Relaxed point defects in Sr2V2O7 (P-1)

Each is one defect in a periodic cell, named by the atoms that it adds and removes. Nearby atoms may have rearranged, and its site needn't be the most stable one. Unless it was free, the lattice is the bulk crystal's, which may come from another functional.

One interstitial F atom (FO56Sr16V16, net moment 1 μB), relaxed in r2SCAN with the lattice free:
89
Lattice="-6.9859 -7.1461 0.0023 -7.1818 7.1171 -0.0056 8.1102 -12.1109 -12.7786" pbc="T T T"
O 0.543 -14.145 -12.395
O 0.403 -7.055 -12.418
O -1.08 -16.472 -12.276
O -1.269 -9.371 -12.241
O -3.922 -12.188 -12.116
O 3.083 -12.219 -12.089
V -5.011 -10.948 -11.684
V 2.077 -10.9 -11.65
V -0.56 -15.161 -11.388
V -0.686 -8.059 -11.389
Sr -1.698 -11.507 -11.065
Sr 5.339 -11.45 -11.115
Sr 2.683 -14.367 -10.811
O -1.863 -14.272 -10.769
Sr 2.547 -7.171 -10.774
O -1.955 -7.129 -10.757
O 0.699 -4.419 -10.794
O 0.804 -11.478 -10.737
O -4.155 -9.905 -10.704
O 2.998 -9.907 -10.68
O 0.37 -15.627 -10.064
O 0.263 -8.51 -10.073
O -3.025 -12.505 -9.123
O -3.156 -5.326 -9.126
O -1.423 -10.381 -8.624
O -1.519 -3.232 -8.611
Sr -5.87 -10.412 -8.437
Sr 1.25 -10.405 -8.39
O -4.27 -8.019 -8.431
O 2.819 -8.034 -8.414
O 1.023 -5.955 -8.356
O -6.084 -5.943 -8.308
Sr -8.761 -7.797 -8.164
Sr -1.67 -7.789 -8.189
V -2.461 -11.518 -7.899
V -2.558 -4.378 -7.891
V -5.365 -7.167 -7.457
V 1.714 -7.168 -7.464
O -3.749 -10.786 -7.121
O -6.56 -8.282 -6.984
O 0.516 -8.274 -6.991
O -3.807 -3.653 -7.045
O -8.715 -5.506 -6.817
O -1.619 -5.517 -6.839
O -4.437 -6.552 -6.015
O 2.622 -6.532 -6.023
O -2.238 -8.433 -5.794
O -6.527 -3.856 -5.839
O 0.502 -3.832 -5.84
O -2.301 -1.133 -5.676
V -7.755 -4.935 -5.375
V -0.701 -4.944 -5.377
V -3.498 -7.699 -4.974
V -3.634 -0.477 -4.908
Sr -4.239 -11.368 -4.762
O -0.019 -6.201 -4.552
Sr -4.351 -4.29 -4.641
O -7.118 -6.175 -4.478
O -1.776 -4.082 -4.385
O -8.809 -4.03 -4.418
Sr -7.307 -1.705 -4.404
Sr -0.193 -1.708 -4.434
O -4.565 -8.831 -4.268
O -4.619 -1.694 -4.237
O -2.898 -6.775 -3.722
O -3.208 0.549 -3.641
O -6.26 -3.584 -2.723
O -6.414 3.364 -2.683
F -10.849 -3.933 -2.451
O -6.722 -7.816 -2.07
O -4.09 -5.044 -2.058
O -1.939 -2.258 -2.122
O -8.891 -2.19 -2.15
Sr -8.633 -4.914 -2.022
O -6.805 -0.524 -2.01
Sr -8.718 2.203 -1.981
Sr -11.389 -0.691 -1.787
Sr -4.306 -0.826 -1.744
V -5.362 -4.134 -1.41
V -5.461 3.063 -1.338
V -1.022 -1.237 -1.161
V -8.072 -1.17 -1.132
O -4.416 1.556 -1.065
O -9.195 0.048 -0.703
O -2.062 0.033 -0.735
O -4.789 -2.868 -0.484
O -5.064 4.416 -0.478
O -6.487 -5.138 -0.426
O -6.657 2.179 -0.284
